Relaxed structures from a DFT study of Cu on Ir's site at the 1/2⟨110⟩ edge dislocation in Ir (Fm-3m)

They can include metastable forms and reference structures, such as a clean host or a free molecule. Learned potentials proposed many of the starting structures, and made any amorphous part.

The defect in the dipole's cell (CuIr743), relaxed in PBEsol with the first 502 atoms held:
744
Lattice="42.242 0 0 0.0701 26.5451 2.3458 0 0 9.383" pbc="T T T"
Ir 19.674 1.133 0.743
Ir 2.668 1.22 0.73
Ir 16.853 1.278 0.72
Ir 5.489 1.352 0.706
Ir 8.315 1.439 0.677
Ir 11.181 1.449 0.669
Ir 14.026 1.4 0.69
Ir 28.224 7.383 0.734
Ir 30.926 7.353 0.733
Ir 33.63 7.372 0.733
Ir 36.332 7.435 0.734
Ir 25.526 7.457 0.736
Ir 39.026 7.532 0.736
Ir 22.84 7.565 0.741
Ir 41.702 7.654 0.747
Ir 25.286 0.861 0.784
Ir 22.484 0.992 0.763
Ir 42.103 1.085 0.75
Ir 20.177 7.7 0.76
Ir 2.107 7.796 0.775
Ir 17.555 7.863 0.803
Ir 4.707 7.96 0.83
Ir 7.276 8.044 0.896
Ir 9.841 8.022 0.949
Ir 12.414 8.031 0.931
Ir 14.977 8.009 0.867
Ir 6.8 3.602 1.431
Ir 9.733 3.622 1.377
Ir 12.665 3.618 1.392
Ir 26.747 3.003 1.547
Ir 23.969 3.109 1.533
Ir 37.836 3.08 1.538
Ir 21.181 3.238 1.515
Ir 40.616 3.198 1.523
Ir 1.162 3.329 1.503
Ir 18.383 3.382 1.49
Ir 3.962 3.468 1.474
Ir 15.565 3.534 1.456
Ir 26.924 9.634 1.507
Ir 24.257 9.728 1.515
Ir 40.283 9.813 1.522
Ir 0.686 9.95 1.541
Ir 21.604 9.854 1.529
Ir 21.813 16.566 1.547
Ir 29.52 2.937 1.554
Ir 32.292 2.931 1.555
Ir 35.063 2.984 1.55
Ir 18.97 10.005 1.554
Ir 3.313 10.1 1.57
Ir 5.931 10.223 1.606
Ir 13.737 10.248 1.623
Ir 16.351 10.158 1.589
Ir 8.541 10.271 1.633
Ir 11.137 10.272 1.638
Ir 19.172 16.71 1.567
Ir 3.149 16.787 1.577
Ir 16.514 16.827 1.579
Ir 5.818 16.881 1.584
Ir 8.494 16.936 1.588
Ir 11.169 16.945 1.59
Ir 13.844 16.908 1.586
Ir 8.284 5.759 2.011
Ir 11.192 5.761 1.983
Ir 14.15 5.728 2.069
Ir 17.116 5.632 2.23
Ir 5.264 5.703 2.182
Ir 30.916 5.138 2.314
Ir 25.435 5.249 2.306
Ir 28.178 5.171 2.312
Ir 33.652 5.159 2.313
Ir 36.393 5.227 2.308
Ir 39.138 5.327 2.3
Ir 22.684 5.359 2.296
Ir 41.892 5.447 2.288
Ir 19.923 5.49 2.277
Ir 2.424 5.579 2.26
Ir 22.99 12.017 2.301
Ir 20.355 12.164 2.323
Ir 1.937 12.261 2.339
Ir 20.597 18.867 2.339
Ir 21.048 25.434 2.341
Ir 1.424 25.523 2.329
Ir 4.221 25.648 2.309
Ir 18.241 25.573 2.321
Ir 7.017 25.749 2.291
Ir 15.44 25.696 2.301
Ir 9.823 25.798 2.282
Ir 12.638 25.779 2.285
Ir 17.726 12.317 2.352
Ir 4.569 12.395 2.368
Ir 15.094 12.433 2.383
Ir 7.204 12.476 2.398
Ir 9.835 12.503 2.415
Ir 12.462 12.49 2.409
Ir 17.926 18.993 2.353
Ir 4.428 19.056 2.357
Ir 7.128 19.131 2.358
Ir 15.235 19.091 2.356
Ir 9.832 19.166 2.358
Ir 12.534 19.152 2.358
Ir 23.864 25.29 2.364
Ir 6.901 1.404 3.036
Ir 12.611 1.437 3.022
Ir 9.741 1.451 3.015
Ir 26.686 0.806 3.139
Ir 23.885 0.924 3.119
Ir 40.702 1.019 3.105
Ir 21.08 1.062 3.099
Ir 1.263 1.153 3.086
Ir 18.266 1.205 3.077
Ir 4.078 1.289 3.065
Ir 15.44 1.345 3.052
Ir 26.874 7.415 3.08
Ir 29.575 7.362 3.079
Ir 32.278 7.357 3.079
Ir 34.981 7.399 3.079
Ir 24.181 7.507 3.083
Ir 37.68 7.48 3.08
Ir 21.505 7.63 3.094
Ir 40.367 7.59 3.086
Ir 0.788 7.722 3.104
Ir 18.86 7.777 3.123
Ir 3.413 7.877 3.145
Ir 21.742 14.33 3.109
Ir 19.109 14.479 3.132
Ir 3.196 14.561 3.144
Ir 16.465 14.604 3.149
Ir 19.435 21.139 3.143
Ir 2.979 21.211 3.135
Ir 5.723 21.307 3.128
Ir 13.938 21.339 3.125
Ir 16.682 21.254 3.132
Ir 8.463 21.368 3.123
Ir 11.2 21.38 3.123
Ir 16.264 7.949 3.179
Ir 5.994 8.019 3.209
Ir 13.695 8.034 3.247
Ir 5.849 14.661 3.157
Ir 8.505 14.715 3.168
Ir 11.159 14.723 3.171
Ir 13.813 14.687 3.163
Ir 22.2 21.005 3.166
Ir 8.557 8.041 3.273
Ir 11.129 8.018 3.297
Ir 8.262 3.624 3.741
Ir 11.193 3.619 3.722
Ir 19.783 3.308 3.849
Ir 2.56 3.398 3.836
Ir 5.374 3.54 3.803
Ir 16.979 3.456 3.82
Ir 14.134 3.597 3.773
Ir 30.906 2.926 3.9
Ir 28.134 2.964 3.897
Ir 33.677 2.951 3.899
Ir 36.449 3.028 3.89
Ir 25.36 3.052 3.886
Ir 39.225 3.137 3.877
Ir 22.576 3.172 3.871
Ir 42.009 3.262 3.859
Ir 25.59 9.676 3.856
Ir 22.928 9.787 3.867
Ir 20.285 9.927 3.886
Ir 41.608 9.879 3.876
Ir 2.001 10.024 3.9
Ir 17.659 10.085 3.916
Ir 4.623 10.17 3.934
Ir 20.495 16.641 3.904
Ir 4.482 16.838 3.927
Ir 17.845 16.773 3.92
Ir 7.156 16.914 3.933
Ir 9.832 16.946 3.935
Ir 12.507 16.933 3.934
Ir 15.18 16.873 3.929
Ir 1.507 23.342 3.911
Ir 20.944 23.258 3.926
Ir 18.154 23.39 3.906
Ir 4.286 23.459 3.897
Ir 7.058 23.548 3.886
Ir 15.374 23.501 3.892
Ir 9.83 23.593 3.882
Ir 12.601 23.575 3.884
Ir 15.043 10.213 3.953
Ir 7.238 10.257 3.968
Ir 9.84 10.274 3.984
Ir 12.435 10.265 3.979
Ir 9.744 5.763 4.33
Ir 6.777 5.737 4.43
Ir 12.648 5.752 4.35
Ir 15.676 5.691 4.517
Ir 24.061 5.301 4.647
Ir 37.765 5.274 4.65
Ir 21.305 5.423 4.634
Ir 40.514 5.385 4.641
Ir 1.031 5.513 4.623
Ir 3.833 5.646 4.58
Ir 18.526 5.561 4.604
Ir 24.311 11.953 4.638
Ir 5.619 25.703 4.646
Ir 14.04 25.745 4.637
Ir 8.418 25.781 4.63
Ir 11.232 25.798 4.628
Ir 29.547 5.148 4.66
Ir 32.284 5.142 4.66
Ir 26.807 5.205 4.655
Ir 35.022 5.188 4.657
Ir 21.671 12.089 4.657
Ir 0.62 12.187 4.672
Ir 19.04 12.241 4.683
Ir 3.253 12.332 4.699
Ir 5.886 12.443 4.729
Ir 16.41 12.382 4.713
Ir 13.778 12.468 4.744
Ir 21.922 18.794 4.672
Ir 19.265 18.933 4.693
Ir 3.081 19.006 4.701
Ir 16.582 19.046 4.701
Ir 5.777 19.098 4.703
Ir 13.885 19.127 4.703
Ir 8.48 19.154 4.704
Ir 11.183 19.165 4.704
Ir 22.454 25.363 4.698
Ir 19.644 25.504 4.677
Ir 42.266 25.457 4.684
Ir 2.823 25.587 4.665
Ir 16.84 25.638 4.656
Ir 8.52 12.495 4.755
Ir 11.148 12.501 4.761
Ir 19.675 1.132 5.434
Ir 42.103 1.085 5.442
Ir 2.668 1.22 5.422
Ir 16.853 1.279 5.411
Ir 5.489 1.353 5.398
Ir 8.315 1.439 5.369
Ir 11.181 1.449 5.36
Ir 14.027 1.4 5.381
Ir 28.224 7.383 5.425
Ir 30.926 7.353 5.424
Ir 33.63 7.372 5.425
Ir 36.332 7.435 5.425
Ir 25.526 7.457 5.427
Ir 39.026 7.532 5.428
Ir 22.84 7.565 5.433
Ir 41.702 7.653 5.439
Ir 23.057 14.252 5.441
Ir 25.286 0.861 5.475
Ir 22.484 0.992 5.455
Ir 20.177 7.7 5.451
Ir 2.107 7.796 5.467
Ir 17.555 7.863 5.494
Ir 4.706 7.96 5.521
Ir 20.427 14.406 5.467
Ir 1.874 14.498 5.481
Ir 17.789 14.546 5.487
Ir 4.521 14.617 5.497
Ir 7.177 14.694 5.509
Ir 9.832 14.725 5.517
Ir 12.485 14.711 5.514
Ir 15.139 14.652 5.502
Ir 20.814 21.075 5.497
Ir 18.057 21.2 5.483
Ir 4.352 21.263 5.477
Ir 7.094 21.343 5.471
Ir 15.309 21.3 5.474
Ir 9.832 21.38 5.468
Ir 12.568 21.366 5.469
Ir 7.276 8.044 5.588
Ir 9.841 8.022 5.641
Ir 12.414 8.031 5.622
Ir 14.977 8.009 5.559
Ir 15.564 3.534 6.148
Ir 6.8 3.602 6.122
Ir 9.733 3.622 6.068
Ir 12.665 3.618 6.084
Ir 29.52 2.937 6.245
Ir 32.292 2.931 6.246
Ir 26.747 3.003 6.238
Ir 35.063 2.984 6.241
Ir 23.969 3.109 6.225
Ir 37.836 3.08 6.229
Ir 21.181 3.238 6.207
Ir 40.616 3.198 6.214
Ir 1.162 3.329 6.194
Ir 18.384 3.381 6.181
Ir 3.962 3.468 6.166
Ir 26.924 9.634 6.198
Ir 24.257 9.728 6.206
Ir 40.283 9.813 6.213
Ir 0.686 9.95 6.232
Ir 21.604 9.854 6.221
Ir 18.97 10.005 6.245
Ir 21.813 16.566 6.238
Ir 2.897 23.403 6.249
Ir 16.763 23.449 6.244
Ir 5.673 23.508 6.236
Ir 13.988 23.544 6.232
Ir 8.444 23.577 6.229
Ir 11.215 23.592 6.228
Ir 3.313 10.1 6.262
Ir 5.931 10.223 6.298
Ir 13.737 10.248 6.314
Ir 16.351 10.158 6.28
Ir 8.541 10.271 6.324
Ir 11.137 10.272 6.33
Ir 19.172 16.71 6.259
Ir 3.149 16.787 6.269
Ir 16.514 16.827 6.271
Ir 5.818 16.881 6.276
Ir 8.494 16.936 6.28
Ir 11.169 16.945 6.281
Ir 13.844 16.908 6.277
Ir 22.343 23.187 6.283
Ir 19.548 23.326 6.261
Ir 8.284 5.759 6.702
Ir 11.192 5.761 6.675
Ir 14.15 5.728 6.76
Ir 17.116 5.632 6.922
Ir 5.264 5.703 6.873
Ir 30.916 5.138 7.006
Ir 25.435 5.249 6.998
Ir 28.178 5.17 7.004
Ir 33.652 5.159 7.005
Ir 36.393 5.227 7
Ir 39.138 5.327 6.992
Ir 22.684 5.359 6.987
Ir 41.892 5.447 6.98
Ir 19.923 5.49 6.968
Ir 2.424 5.579 6.952
Ir 22.99 12.017 6.993
Ir 20.355 12.164 7.015
Ir 1.936 12.261 7.031
Ir 17.726 12.317 7.043
Ir 20.597 18.867 7.031
Ir 17.926 18.993 7.044
Ir 4.428 19.056 7.048
Ir 7.128 19.131 7.049
Ir 15.235 19.091 7.048
Ir 9.832 19.166 7.05
Ir 12.534 19.152 7.049
Ir 21.048 25.434 7.033
Ir 1.424 25.523 7.02
Ir 4.221 25.648 7.001
Ir 18.241 25.573 7.013
Ir 7.017 25.749 6.983
Ir 15.441 25.696 6.992
Ir 9.823 25.798 6.973
Ir 12.638 25.779 6.977
Ir 4.569 12.395 7.059
Ir 15.094 12.433 7.075
Ir 7.204 12.476 7.089
Ir 9.835 12.503 7.106
Ir 12.462 12.49 7.101
Ir 23.864 25.29 7.055
Ir 15.44 1.345 7.743
Ir 6.901 1.405 7.728
Ir 12.611 1.437 7.714
Ir 9.741 1.451 7.706
Ir 26.686 0.806 7.831
Ir 23.885 0.924 7.811
Ir 40.702 1.019 7.797
Ir 21.08 1.062 7.791
Ir 1.264 1.153 7.778
Ir 18.266 1.205 7.769
Ir 4.078 1.289 7.756
Ir 26.874 7.415 7.772
Ir 29.575 7.362 7.77
Ir 32.278 7.357 7.77
Ir 34.981 7.399 7.771
Ir 24.181 7.507 7.775
Ir 37.68 7.48 7.772
Ir 21.505 7.63 7.786
Ir 40.367 7.59 7.777
Ir 0.788 7.722 7.796
Ir 18.86 7.777 7.815
Ir 3.413 7.877 7.837
Ir 21.742 14.33 7.801
Ir 19.109 14.479 7.824
Ir 3.196 14.561 7.835
Ir 16.465 14.604 7.841
Ir 5.849 14.661 7.849
Ir 19.435 21.139 7.835
Ir 2.979 21.211 7.827
Ir 5.723 21.307 7.819
Ir 13.938 21.339 7.817
Ir 16.682 21.254 7.824
Ir 8.463 21.368 7.815
Ir 11.2 21.38 7.814
Ir 16.264 7.949 7.87
Ir 5.994 8.019 7.9
Ir 13.695 8.034 7.938
Ir 8.505 14.715 7.86
Ir 11.159 14.723 7.863
Ir 13.813 14.687 7.855
Ir 22.2 21.005 7.857
Ir 8.558 8.041 7.964
Ir 11.129 8.018 7.988
Ir 8.262 3.625 8.433
Ir 11.194 3.619 8.413
Ir 19.783 3.308 8.541
Ir 2.56 3.398 8.527
Ir 5.374 3.54 8.494
Ir 16.979 3.456 8.511
Ir 14.134 3.597 8.465
Ir 25.59 9.676 8.547
Ir 30.906 2.926 8.592
Ir 28.134 2.964 8.589
Ir 33.677 2.951 8.591
Ir 36.449 3.028 8.582
Ir 25.359 3.052 8.578
Ir 39.225 3.137 8.568
Ir 22.576 3.172 8.562
Ir 42.009 3.262 8.551
Ir 22.928 9.787 8.558
Ir 20.285 9.927 8.577
Ir 41.608 9.879 8.567
Ir 2.001 10.024 8.591
Ir 17.659 10.085 8.608
Ir 4.623 10.17 8.625
Ir 15.043 10.213 8.644
Ir 20.495 16.641 8.596
Ir 4.482 16.838 8.619
Ir 17.845 16.773 8.612
Ir 7.156 16.914 8.624
Ir 9.832 16.946 8.627
Ir 12.507 16.933 8.625
Ir 15.18 16.873 8.62
Ir 1.507 23.342 8.603
Ir 20.944 23.258 8.617
Ir 18.154 23.39 8.598
Ir 4.286 23.459 8.588
Ir 7.058 23.548 8.577
Ir 15.374 23.501 8.583
Ir 9.83 23.593 8.574
Ir 12.601 23.575 8.575
Ir 7.238 10.257 8.659
Ir 9.84 10.274 8.675
Ir 12.435 10.265 8.671
Ir 9.744 5.764 9.022
Ir 12.648 5.752 9.041
Ir 6.776 5.737 9.122
Ir 15.676 5.691 9.209
Ir 26.807 5.205 9.347
Ir 35.022 5.188 9.348
Ir 24.061 5.301 9.339
Ir 37.765 5.274 9.342
Ir 21.305 5.423 9.326
Ir 40.515 5.385 9.332
Ir 1.031 5.513 9.315
Ir 3.833 5.646 9.271
Ir 18.526 5.561 9.295
Ir 24.311 11.953 9.33
Ir 21.671 12.089 9.349
Ir 16.84 25.638 9.348
Ir 5.619 25.703 9.337
Ir 14.04 25.745 9.329
Ir 8.418 25.781 9.322
Ir 11.232 25.798 9.319
Ir 29.547 5.148 9.351
Ir 32.284 5.142 9.352
Ir 0.62 12.187 9.363
Ir 19.04 12.241 9.374
Ir 3.253 12.332 9.39
Ir 5.886 12.443 9.421
Ir 16.41 12.382 9.404
Ir 8.52 12.495 9.446
Ir 13.777 12.468 9.436
Ir 21.922 18.794 9.363
Ir 19.265 18.933 9.385
Ir 3.081 19.006 9.393
Ir 16.582 19.046 9.392
Ir 5.777 19.098 9.395
Ir 13.885 19.127 9.395
Ir 8.48 19.154 9.395
Ir 11.183 19.165 9.395
Ir 22.454 25.363 9.389
Ir 19.644 25.504 9.369
Ir 42.266 25.457 9.375
Ir 2.823 25.587 9.356
Ir 11.148 12.501 9.452
Ir 23.057 14.252 10.132
Ir 20.427 14.406 10.159
Ir 1.874 14.498 10.172
Ir 17.789 14.546 10.179
Ir 4.521 14.617 10.188
Ir 7.177 14.694 10.201
Ir 9.832 14.725 10.209
Ir 12.485 14.711 10.206
Ir 15.139 14.652 10.194
Ir 20.814 21.075 10.189
Ir 18.057 21.2 10.175
Ir 4.352 21.263 10.168
Ir 7.094 21.343 10.162
Ir 15.309 21.3 10.166
Ir 9.832 21.38 10.16
Ir 12.568 21.366 10.161
Ir 2.897 23.403 10.941
Ir 16.763 23.449 10.936
Ir 5.673 23.508 10.928
Ir 13.988 23.544 10.924
Ir 8.444 23.577 10.92
Ir 11.215 23.592 10.92
Ir 22.343 23.187 10.975
Ir 19.548 23.326 10.952
Ir 30.898 0.717 0.808
Ir 33.709 0.748 0.805
Ir 28.087 0.761 0.802
Ir 36.505 0.833 0.787
Ir 39.302 0.954 0.768
Ir 29.598 9.582 1.502
Ir 32.273 9.575 1.502
Ir 34.949 9.614 1.506
Ir 37.622 9.698 1.511
Ir 32.265 16.245 1.456
Ir 27.057 16.296 1.476
Ir 29.666 16.26 1.453
Ir 34.85 16.251 1.483
Ir 24.44 16.412 1.514
Ir 37.46 16.383 1.517
Ir 40.089 16.525 1.546
Ir 0.488 16.666 1.567
Ir 31.001 18.502 2.132
Ir 25.841 18.549 2.243
Ir 28.416 18.488 2.167
Cu 33.518 18.479 2.159
Ir 28.289 11.825 2.272
Ir 30.943 11.793 2.265
Ir 33.597 11.811 2.27
Ir 25.636 11.899 2.285
Ir 36.254 11.869 2.284
Ir 38.904 11.979 2.298
Ir 41.544 12.116 2.316
Ir 36.032 18.522 2.262
Ir 23.239 18.715 2.305
Ir 38.648 18.677 2.309
Ir 41.29 18.824 2.342
Ir 40.863 25.389 2.347
Ir 1.734 18.95 2.354
Ir 29.524 25.075 2.416
Ir 32.404 25.069 2.414
Ir 35.226 25.13 2.392
Ir 26.692 25.153 2.387
Ir 38.051 25.253 2.367
Ir 29.638 14.028 3.025
Ir 32.263 14.016 3.026
Ir 34.893 14.05 3.047
Ir 27.006 14.077 3.048
Ir 35.109 0.784 3.142
Ir 37.903 0.891 3.123
Ir 37.528 14.145 3.077
Ir 24.373 14.181 3.079
Ir 40.159 14.287 3.105
Ir 0.553 14.431 3.126
Ir 0.226 21.093 3.146
Ir 29.494 0.728 3.151
Ir 32.304 0.724 3.153
Ir 36.872 20.832 3.233
Ir 25.016 20.864 3.218
Ir 39.697 20.963 3.17
Ir 33.913 20.724 3.362
Ir 28.009 20.781 3.384
Ir 30.968 20.753 3.448
Ir 28.261 9.602 3.85
Ir 30.935 9.572 3.847
Ir 33.611 9.589 3.849
Ir 33.556 16.245 3.815
Ir 25.749 16.343 3.84
Ir 28.364 16.268 3.807
Ir 30.971 16.258 3.792
Ir 36.157 16.314 3.836
Ir 36.287 9.651 3.854
Ir 38.955 9.752 3.862
Ir 38.777 16.449 3.876
Ir 23.129 16.489 3.876
Ir 41.409 16.596 3.903
Ir 1.816 16.729 3.918
Ir 40.962 23.213 3.93
Ir 29.481 22.894 4.05
Ir 32.447 22.884 4.041
Ir 35.322 22.928 3.997
Ir 26.57 22.961 3.984
Ir 23.744 23.113 3.951
Ir 38.163 23.074 3.956
Ir 29.688 18.497 4.49
Ir 32.27 18.505 4.458
Ir 29.616 11.804 4.612
Ir 32.268 11.794 4.611
Ir 34.926 11.83 4.623
Ir 26.962 11.856 4.623
Ir 37.58 11.92 4.636
Ir 34.82 18.445 4.595
Ir 27.117 18.498 4.555
Ir 24.54 18.626 4.622
Ir 37.374 18.59 4.631
Ir 40.225 12.046 4.652
Ir 39.985 18.751 4.678
Ir 0.398 18.889 4.694
Ir 25.278 25.217 4.72
Ir 36.637 25.182 4.721
Ir 39.458 25.322 4.702
Ir 28.105 25.103 4.75
Ir 30.967 25.057 4.76
Ir 33.817 25.089 4.755
Ir 28.322 14.044 5.38
Ir 30.95 14.018 5.367
Ir 33.578 14.022 5.382
Ir 25.688 14.119 5.409
Ir 36.211 14.088 5.408
Ir 38.844 14.213 5.438
Ir 30.897 0.719 5.499
Ir 33.708 0.747 5.495
Ir 28.088 0.76 5.491
Ir 36.506 0.834 5.479
Ir 39.301 0.953 5.46
Ir 41.478 14.358 5.462
Ir 23.602 20.934 5.529
Ir 38.299 20.895 5.533
Ir 41.09 21.031 5.501
Ir 1.603 21.155 5.486
Ir 26.486 20.814 5.639
Ir 35.383 20.785 5.659
Ir 29.492 20.765 5.776
Ir 32.43 20.752 5.773
Ir 32.252 16.245 6.147
Ir 29.661 16.253 6.144
Ir 29.598 9.582 6.194
Ir 32.273 9.575 6.194
Ir 34.949 9.614 6.198
Ir 37.622 9.698 6.203
Ir 27.055 16.294 6.168
Ir 34.856 16.262 6.175
Ir 24.438 16.409 6.205
Ir 37.471 16.371 6.207
Ir 40.092 16.523 6.238
Ir 0.491 16.665 6.257
Ir 25.151 23.037 6.312
Ir 36.757 23.001 6.316
Ir 39.565 23.146 6.288
Ir 0.115 23.28 6.266
Ir 28.008 22.91 6.364
Ir 30.963 22.891 6.394
Ir 33.892 22.898 6.376
Ir 30.969 18.507 6.809
Ir 25.829 18.547 6.936
Ir 28.395 18.487 6.86
Ir 33.529 18.463 6.869
Ir 36.084 18.515 6.947
Ir 28.289 11.824 6.964
Ir 30.941 11.793 6.956
Ir 33.596 11.815 6.958
Ir 25.636 11.899 6.976
Ir 36.253 11.871 6.975
Ir 38.903 11.98 6.99
Ir 41.543 12.116 7.008
Ir 23.237 18.715 6.996
Ir 38.674 18.674 7.003
Ir 41.307 18.823 7.032
Ir 1.736 18.95 7.046
Ir 40.863 25.39 7.038
Ir 29.529 25.072 7.104
Ir 32.394 25.066 7.11
Ir 35.23 25.13 7.084
Ir 26.691 25.155 7.08
Ir 38.049 25.252 7.058
Ir 29.636 14.028 7.716
Ir 32.261 14.017 7.718
Ir 34.895 14.05 7.742
Ir 27.005 14.075 7.739
Ir 29.49 0.733 7.844
Ir 32.306 0.725 7.845
Ir 35.107 0.784 7.834
Ir 37.903 0.891 7.815
Ir 37.528 14.147 7.768
Ir 24.372 14.18 7.771
Ir 40.16 14.287 7.797
Ir 0.553 14.431 7.818
Ir 0.225 21.095 7.839
Ir 36.888 20.832 7.919
Ir 25.013 20.865 7.908
Ir 39.7 20.965 7.862
Ir 28.028 20.781 8.09
Ir 30.95 20.759 8.128
Ir 33.853 20.755 8.103
Ir 28.261 9.604 8.542
Ir 30.934 9.573 8.538
Ir 33.611 9.591 8.54
Ir 36.287 9.652 8.545
Ir 30.957 16.25 8.495
Ir 25.747 16.343 8.532
Ir 28.36 16.268 8.5
Ir 33.551 16.254 8.509
Ir 36.16 16.314 8.54
Ir 38.954 9.753 8.553
Ir 23.128 16.488 8.569
Ir 38.776 16.451 8.572
Ir 41.409 16.596 8.595
Ir 1.816 16.729 8.61
Ir 23.743 23.113 8.642
Ir 38.162 23.075 8.648
Ir 40.962 23.214 8.622
Ir 29.493 22.902 8.739
Ir 32.408 22.896 8.747
Ir 35.333 22.927 8.685
Ir 26.569 22.96 8.677
Ir 27.114 18.5 9.245
Ir 29.681 18.501 9.174
Ir 32.246 18.506 9.159
Ir 29.62 11.812 9.306
Ir 32.269 11.793 9.302
Ir 34.925 11.828 9.314
Ir 26.963 11.857 9.315
Ir 37.577 11.93 9.33
Ir 40.224 12.047 9.344
Ir 34.786 18.469 9.261
Ir 24.539 18.627 9.314
Ir 37.359 18.594 9.323
Ir 39.981 18.751 9.364
Ir 0.395 18.889 9.387
Ir 28.106 25.104 9.439
Ir 33.818 25.088 9.443
Ir 25.278 25.217 9.411
Ir 36.638 25.185 9.416
Ir 39.46 25.322 9.394
Ir 30.96 25.071 9.459
Ir 28.322 14.047 10.072
Ir 30.951 14.022 10.061
Ir 33.577 14.027 10.072
Ir 25.689 14.121 10.101
Ir 36.211 14.09 10.099
Ir 38.843 14.217 10.13
Ir 41.476 14.36 10.153
Ir 23.602 20.935 10.222
Ir 38.295 20.897 10.23
Ir 41.087 21.03 10.193
Ir 1.602 21.155 10.178
Ir 26.476 20.814 10.326
Ir 35.394 20.777 10.342
Ir 29.525 20.762 10.478
Ir 32.383 20.76 10.48
Ir 25.15 23.038 11.004
Ir 36.751 23.002 11.011
Ir 39.563 23.145 10.98
Ir 0.115 23.28 10.957
Ir 28.016 22.906 11.052
Ir 30.946 22.908 11.102
Ir 33.894 22.881 11.062
